Relaxed structures: LiCuGa2Se2S2

Biaxial strain was applied to LiCuGa2Se2S2 in the (010) plane. Positive strain is tensile. Indices refer to the conventional cell of the ordered crystal (C2). The atoms and the rest of the lattice relaxed, so that the only stress is the imposed one.

LiCuGa2Se2S2 (C2), -2.4% biaxial strain in the (010) plane, relaxed in HSE06:
{"group": "C2", "cell": {"a": 7.651, "b": 11.039, "c": 5.397, "beta": 134.0}, "sites": [["Cu", "2b", 0, 0.7639, 0.5], ["Ga", "2a", 0, 0.4972, 0], ["Ga", "2b", 0, 0.2522, 0.5], ["Li", "2a", 0, 0.9846, 0], ["S", "4c", 0.2329, 0.374, 0.4776], ["Se", "4c", 0.2488, 0.6271, 0.9948]]}

LiCuGa2Se2S2 (C2), -2.4% biaxial strain in the (010) plane, relaxed in PBEsol:
{"group": "C2", "cell": {"a": 7.532, "b": 11.031, "c": 5.319, "beta": 133.77}, "sites": [["Cu", "2b", 0, 0.7648, 0.5], ["Ga", "2a", 0, 0.4976, 0], ["Ga", "2b", 0, 0.2516, 0.5], ["Li", "2a", 0, 0.9831, 0], ["S", "4c", 0.238, 0.3731, 0.4799], ["Se", "4c", 0.2473, 0.6283, 0.9856]]}

LiCuGa2Se2S2 (C2), -2.4% biaxial strain in the (010) plane, relaxed in r2SCAN:
{"group": "C2", "cell": {"a": 7.6, "b": 11.043, "c": 5.367, "beta": 133.97}, "sites": [["Cu", "2b", 0, 0.7646, 0.5], ["Ga", "2a", 0, 0.497, 0], ["Ga", "2b", 0, 0.252, 0.5], ["Li", "2a", 0, 0.9846, 0], ["S", "4c", 0.2356, 0.3731, 0.4785], ["Se", "4c", 0.2472, 0.6278, 0.9908]]}

LiCuGa2Se2S2 (C2), -1.2% biaxial strain in the (010) plane, relaxed in HSE06:
{"group": "C2", "cell": {"a": 7.746, "b": 10.896, "c": 5.463, "beta": 134.0}, "sites": [["Cu", "2b", 0, 0.764, 0.5], ["Ga", "2a", 0, 0.4971, 0], ["Ga", "2b", 0, 0.2524, 0.5], ["Li", "2a", 0, 0.9843, 0], ["S", "4c", 0.2315, 0.3739, 0.4756], ["Se", "4c", 0.2483, 0.6273, 0.9963]]}

LiCuGa2Se2S2 (C2), -1.2% biaxial strain in the (010) plane, relaxed in PBEsol:
{"group": "C2", "cell": {"a": 7.625, "b": 10.882, "c": 5.384, "beta": 133.77}, "sites": [["Cu", "2b", 0, 0.765, 0.5], ["Ga", "2a", 0, 0.4976, 0], ["Ga", "2b", 0, 0.2517, 0.5], ["Li", "2a", 0, 0.9826, 0], ["S", "4c", 0.2369, 0.373, 0.478], ["Se", "4c", 0.2467, 0.6285, 0.9867]]}

LiCuGa2Se2S2 (C2), -1.2% biaxial strain in the (010) plane, relaxed in r2SCAN:
{"group": "C2", "cell": {"a": 7.694, "b": 10.898, "c": 5.433, "beta": 133.97}, "sites": [["Cu", "2b", 0, 0.7647, 0.5], ["Ga", "2a", 0, 0.4969, 0], ["Ga", "2b", 0, 0.2521, 0.5], ["Li", "2a", 0, 0.9843, 0], ["S", "4c", 0.2343, 0.373, 0.4764], ["Se", "4c", 0.2466, 0.628, 0.992]]}

LiCuGa2Se2S2 (C2), +1.2% biaxial strain in the (010) plane, relaxed in HSE06:
{"group": "C2", "cell": {"a": 7.934, "b": 10.605, "c": 5.596, "beta": 134.0}, "sites": [["Cu", "2b", 0, 0.7639, 0.5], ["Ga", "2a", 0, 0.4969, 0], ["Ga", "2b", 0, 0.2528, 0.5], ["Li", "2a", 0, 0.9838, 0], ["S", "4c", 0.2287, 0.3737, 0.4717], ["Se", "4c", 0.2473, 0.6277, 0.9993]]}

LiCuGa2Se2S2 (C2), +1.2% biaxial strain in the (010) plane, relaxed in PBEsol:
{"group": "C2", "cell": {"a": 7.81, "b": 10.578, "c": 5.515, "beta": 133.77}, "sites": [["Cu", "2b", 0, 0.7653, 0.5], ["Ga", "2a", 0, 0.4974, 0], ["Ga", "2b", 0, 0.252, 0.5], ["Li", "2a", 0, 0.9816, 0], ["S", "4c", 0.2347, 0.3728, 0.4742], ["Se", "4c", 0.2454, 0.629, 0.9891]]}

LiCuGa2Se2S2 (C2), +1.2% biaxial strain in the (010) plane, relaxed in r2SCAN:
{"group": "C2", "cell": {"a": 7.881, "b": 10.602, "c": 5.565, "beta": 133.97}, "sites": [["Cu", "2b", 0, 0.7648, 0.5], ["Ga", "2a", 0, 0.4967, 0], ["Ga", "2b", 0, 0.2524, 0.5], ["Li", "2a", 0, 0.9835, 0], ["S", "4c", 0.2318, 0.3728, 0.4726], ["Se", "4c", 0.2456, 0.6284, 0.9946]]}

LiCuGa2Se2S2 (C2), +2.4% biaxial strain in the (010) plane, relaxed in HSE06 (doubtful: two programs disagree under PBEsol):
{"group": "C2", "cell": {"a": 8.028, "b": 10.455, "c": 5.662, "beta": 134.0}, "sites": [["Cu", "2b", 0, 0.7637, 0.5], ["Ga", "2a", 0, 0.4967, 0], ["Ga", "2b", 0, 0.253, 0.5], ["Li", "2a", 0, 0.9835, 0], ["S", "4c", 0.2272, 0.3736, 0.4697], ["Se", "4c", 0.2469, 0.6279, 0.0009]]}

LiCuGa2Se2S2 (C2), +2.4% biaxial strain in the (010) plane, relaxed in PBEsol (doubtful: two programs disagree under PBEsol):
{"group": "C2", "cell": {"a": 7.902, "b": 10.421, "c": 5.581, "beta": 133.77}, "sites": [["Cu", "2b", 0, 0.7655, 0.5], ["Ga", "2a", 0, 0.4973, 0], ["Ga", "2b", 0, 0.2522, 0.5], ["Li", "2a", 0, 0.9811, 0], ["S", "4c", 0.2336, 0.3727, 0.4723], ["Se", "4c", 0.2448, 0.6292, 0.9903]]}

LiCuGa2Se2S2 (C2), +2.4% biaxial strain in the (010) plane, relaxed in r2SCAN (doubtful: two programs disagree under PBEsol):
{"group": "C2", "cell": {"a": 7.974, "b": 10.45, "c": 5.631, "beta": 133.97}, "sites": [["Cu", "2b", 0, 0.7649, 0.5], ["Ga", "2a", 0, 0.4966, 0], ["Ga", "2b", 0, 0.2526, 0.5], ["Li", "2a", 0, 0.9832, 0], ["S", "4c", 0.2304, 0.3727, 0.4706], ["Se", "4c", 0.2451, 0.6287, 0.996]]}

LiCuGa2Se2S2 (C2), +2.4% biaxial strain in the (010) plane, other dimensions held, relaxed in HSE06:
{"group": "C2", "cell": {"a": 8.028, "b": 10.752, "c": 5.662, "beta": 134.0}, "sites": [["Cu", "2b", 0, 0.7633, 0.5], ["Ga", "2a", 0, 0.4964, 0], ["Ga", "2b", 0, 0.2529, 0.5], ["Li", "2a", 0, 0.9849, 0], ["S", "4c", 0.2257, 0.373, 0.4676], ["Se", "4c", 0.246, 0.6283, 0.0019]]}

LiCuGa2Se2S2 (C2), +2.4% biaxial strain in the (010) plane, other dimensions held, relaxed in PBEsol:
{"group": "C2", "cell": {"a": 7.902, "b": 10.731, "c": 5.581, "beta": 133.77}, "sites": [["Cu", "2b", 0, 0.7651, 0.5], ["Ga", "2a", 0, 0.4969, 0], ["Ga", "2b", 0, 0.2522, 0.5], ["Li", "2a", 0, 0.9827, 0], ["S", "4c", 0.2326, 0.3718, 0.4703], ["Se", "4c", 0.2434, 0.6298, 0.9906]]}

LiCuGa2Se2S2 (C2), +2.4% biaxial strain in the (010) plane, other dimensions held, relaxed in r2SCAN:
{"group": "C2", "cell": {"a": 7.974, "b": 10.753, "c": 5.631, "beta": 133.97}, "sites": [["Cu", "2b", 0, 0.7646, 0.5], ["Ga", "2a", 0, 0.4963, 0], ["Ga", "2b", 0, 0.2525, 0.5], ["Li", "2a", 0, 0.9845, 0], ["S", "4c", 0.2292, 0.372, 0.4686], ["Se", "4c", 0.2439, 0.6291, 0.9965]]}
